Relaxed structures: Fm-3m Ag(100) on P-3m1 Rb2PtC2(10-10)

13 cells of Ag(100) on 4 of Rb2PtC2(10-10), with [05-1] along [0001]; the film is strained by +2.8% and −0.3% in the plane and −1.7% along its normal. The learned potential PET-MAD placed the film on the substrate, for up to three pairs of terminations. DFT then relaxed up to 6 Å on each side of the interface, with the rest of the substrate held and the rest of the film rigid, and the same atoms of each slab alone.

The interface (Ag78C40Pt20Rb40), relaxed in r2SCAN+rVV10:
178
Lattice="10.3811 0 0 0 10.7036 0 0 0 48" pbc="T T F"
Rb 1.634 2.676 6.739
Rb 6.825 2.676 6.739
Rb 1.634 8.028 6.739
Rb 6.825 8.028 6.739
Pt 4.974 5.344 8.141
Pt 10.165 5.344 8.141
Pt 4.974 10.695 8.141
Pt 10.165 10.695 8.141
C 1.748 5.347 8.177
C 3.013 5.347 8.159
C 6.939 5.347 8.177
C 8.204 5.347 8.159
C 1.748 10.699 8.177
C 3.013 10.699 8.159
C 6.939 10.699 8.177
C 8.204 10.699 8.159
Rb 3.738 2.674 9.739
Rb 8.928 2.674 9.739
Rb 3.738 8.025 9.739
Rb 8.928 8.025 9.739
Rb 1.412 0.001 11.218
Rb 6.603 0.001 11.218
Rb 1.412 5.353 11.218
Rb 6.603 5.353 11.218
Pt 0 2.676 12.759
C 1.96 2.676 12.759
C 3.23 2.676 12.759
Pt 5.191 2.676 12.759
C 7.151 2.676 12.759
C 8.421 2.676 12.759
Pt 0 8.028 12.759
C 1.96 8.028 12.759
C 3.23 8.028 12.759
Pt 5.191 8.028 12.759
C 7.151 8.028 12.759
C 8.421 8.028 12.759
Rb 3.723 0 14.304
Rb 8.914 0 14.304
Rb 3.723 5.352 14.304
Rb 8.914 5.352 14.304
Rb 1.467 2.676 15.849
Rb 6.658 2.676 15.849
Rb 1.467 8.028 15.849
Rb 6.658 8.028 15.849
Pt 0 0 17.394
C 1.96 0 17.394
C 3.23 0 17.394
Pt 5.191 0 17.394
C 7.151 0 17.394
C 8.421 0 17.394
Pt 0 5.352 17.394
C 1.96 5.352 17.394
C 3.23 5.352 17.394
Pt 5.191 5.352 17.394
C 7.151 5.352 17.394
C 8.421 5.352 17.394
Rb 3.723 2.676 18.939
Rb 8.914 2.676 18.939
Rb 3.723 8.028 18.939
Rb 8.914 8.028 18.939
Rb 1.467 0 20.484
Rb 6.658 0 20.484
Rb 1.467 5.352 20.484
Rb 6.658 5.352 20.484
Pt 0 2.676 22.029
C 1.96 2.676 22.029
C 3.23 2.676 22.029
Pt 5.191 2.676 22.029
C 7.151 2.676 22.029
C 8.421 2.676 22.029
Pt 0 8.028 22.029
C 1.96 8.028 22.029
C 3.23 8.028 22.029
Pt 5.191 8.028 22.029
C 7.151 8.028 22.029
C 8.421 8.028 22.029
Rb 3.72 0 23.579
Rb 8.908 0 23.58
Rb 3.724 5.352 23.586
Rb 8.912 5.352 23.589
Rb 1.427 2.682 25.11
Rb 6.629 2.681 25.118
Rb 1.449 8.024 25.119
Rb 6.65 8.026 25.124
C 3.317 0.006 26.649
Pt 0.086 0.004 26.669
C 2.045 0.005 26.671
Pt 5.277 0.006 26.672
C 7.235 0.001 26.683
C 8.507 0.001 26.657
Pt 0.07 5.349 26.691
C 2.029 5.353 26.694
C 3.302 5.355 26.67
Pt 5.261 5.352 26.688
C 7.219 5.351 26.7
C 8.492 5.351 26.679
Rb 3.515 2.664 28.176
Rb 8.726 2.655 28.202
Rb 8.838 8.047 28.2
Rb 3.639 8.05 28.172
Ag 5.639 5.718 31.24
Ag 2.456 0.771 31.279
Ag 6.44 1.608 31.267
Ag 0.078 2.423 31.304
Ag 8.04 4.084 31.314
Ag 1.661 4.889 31.255
Ag 9.646 6.523 31.297
Ag 7.225 8.186 31.31
Ag 0.862 9.001 31.268
Ag 4.853 9.84 31.264
Ag 8.846 10.658 31.252
Ag 4.065 3.258 31.369
Ag 3.242 7.349 31.367
Ag 0.454 0.355 33.24
Ag 8.444 2.003 33.234
Ag 7.636 6.132 33.248
Ag 9.243 8.602 33.233
Ag 2.853 9.431 33.248
Ag 6.851 10.254 33.237
Ag 4.456 1.176 33.251
Ag 2.051 2.832 33.259
Ag 6.062 3.665 33.263
Ag 10.049 4.478 33.252
Ag 3.654 5.305 33.267
Ag 1.241 6.944 33.26
Ag 5.253 7.777 33.256
Ag 2.452 0.774 35.227
Ag 6.452 1.598 35.227
Ag 0.055 2.416 35.226
Ag 4.055 3.24 35.228
Ag 8.051 4.067 35.227
Ag 1.654 4.89 35.234
Ag 5.652 5.719 35.233
Ag 9.635 6.542 35.227
Ag 3.25 7.368 35.227
Ag 7.25 8.192 35.225
Ag 0.854 9.009 35.225
Ag 4.854 9.833 35.227
Ag 8.843 10.655 35.223
Ag 0.459 0.364 37.216
Ag 4.451 1.187 37.216
Ag 8.444 2.011 37.216
Ag 2.056 2.834 37.216
Ag 6.048 3.657 37.216
Ag 10.041 4.481 37.216
Ag 3.653 5.304 37.216
Ag 7.646 6.127 37.216
Ag 1.257 6.951 37.216
Ag 5.25 7.774 37.216
Ag 9.243 8.597 37.216
Ag 2.854 9.421 37.216
Ag 6.847 10.244 37.216
Ag 2.452 0.774 39.232
Ag 6.445 1.597 39.232
Ag 0.057 2.42 39.232
Ag 4.05 3.244 39.232
Ag 8.042 4.067 39.232
Ag 1.654 4.89 39.232
Ag 5.647 5.714 39.232
Ag 9.639 6.537 39.232
Ag 3.251 7.361 39.232
Ag 7.244 8.184 39.232
Ag 0.855 9.007 39.232
Ag 4.848 9.831 39.232
Ag 8.841 10.654 39.232
Ag 0.455 0.364 41.201
Ag 4.448 1.188 41.201
Ag 8.441 2.011 41.201
Ag 2.052 2.834 41.201
Ag 6.045 3.658 41.201
Ag 10.038 4.481 41.201
Ag 3.649 5.304 41.201
Ag 7.642 6.128 41.201
Ag 1.254 6.951 41.201
Ag 5.246 7.774 41.201
Ag 9.239 8.598 41.201
Ag 2.851 9.421 41.201
Ag 6.843 10.244 41.201

The strained slab of Fm-3m Ag(100) alone (Ag78), relaxed in r2SCAN+rVV10:
78
Lattice="10.3811 0 0 0 10.7036 0 0 0 23.04" pbc="T T F"
Ag 2.455 0.775 6.59
Ag 6.448 1.598 6.59
Ag 0.06 2.421 6.59
Ag 4.052 3.245 6.59
Ag 8.045 4.068 6.59
Ag 1.657 4.892 6.59
Ag 5.649 5.715 6.59
Ag 9.642 6.538 6.59
Ag 3.254 7.362 6.59
Ag 7.247 8.185 6.59
Ag 0.858 9.008 6.59
Ag 4.851 9.832 6.59
Ag 8.844 10.655 6.59
Ag 0.459 0.362 8.544
Ag 4.452 1.186 8.544
Ag 8.445 2.009 8.544
Ag 2.056 2.833 8.544
Ag 6.049 3.656 8.544
Ag 10.042 4.479 8.544
Ag 3.654 5.303 8.544
Ag 7.646 6.126 8.544
Ag 1.258 6.949 8.544
Ag 5.251 7.773 8.544
Ag 9.243 8.596 8.544
Ag 2.855 9.419 8.544
Ag 6.848 10.243 8.544
Ag 2.457 0.774 10.529
Ag 6.449 1.597 10.529
Ag 0.061 2.42 10.529
Ag 4.054 3.244 10.529
Ag 8.046 4.067 10.529
Ag 1.658 4.891 10.529
Ag 5.651 5.714 10.529
Ag 9.643 6.537 10.529
Ag 3.255 7.361 10.529
Ag 7.248 8.184 10.529
Ag 0.859 9.007 10.529
Ag 4.852 9.831 10.529
Ag 8.845 10.654 10.529
Ag 0.461 0.362 12.524
Ag 4.454 1.185 12.524
Ag 8.446 2.009 12.524
Ag 2.058 2.832 12.524
Ag 6.051 3.655 12.524
Ag 10.043 4.479 12.524
Ag 3.655 5.302 12.524
Ag 7.648 6.125 12.524
Ag 1.259 6.949 12.524
Ag 5.252 7.772 12.524
Ag 9.245 8.595 12.524
Ag 2.856 9.419 12.524
Ag 6.849 10.242 12.524
Ag 2.455 0.772 14.54
Ag 6.447 1.595 14.54
Ag 0.059 2.418 14.54
Ag 4.052 3.242 14.54
Ag 8.044 4.065 14.54
Ag 1.656 4.888 14.54
Ag 5.649 5.712 14.54
Ag 9.642 6.535 14.54
Ag 3.253 7.359 14.54
Ag 7.246 8.182 14.54
Ag 0.858 9.005 14.54
Ag 4.85 9.829 14.54
Ag 8.843 10.652 14.54
Ag 0.457 0.362 16.509
Ag 4.45 1.185 16.509
Ag 8.443 2.009 16.509
Ag 2.054 2.832 16.509
Ag 6.047 3.656 16.509
Ag 10.04 4.479 16.509
Ag 3.651 5.302 16.509
Ag 7.644 6.126 16.509
Ag 1.256 6.949 16.509
Ag 5.248 7.772 16.509
Ag 9.241 8.596 16.509
Ag 2.853 9.419 16.509
Ag 6.846 10.242 16.509
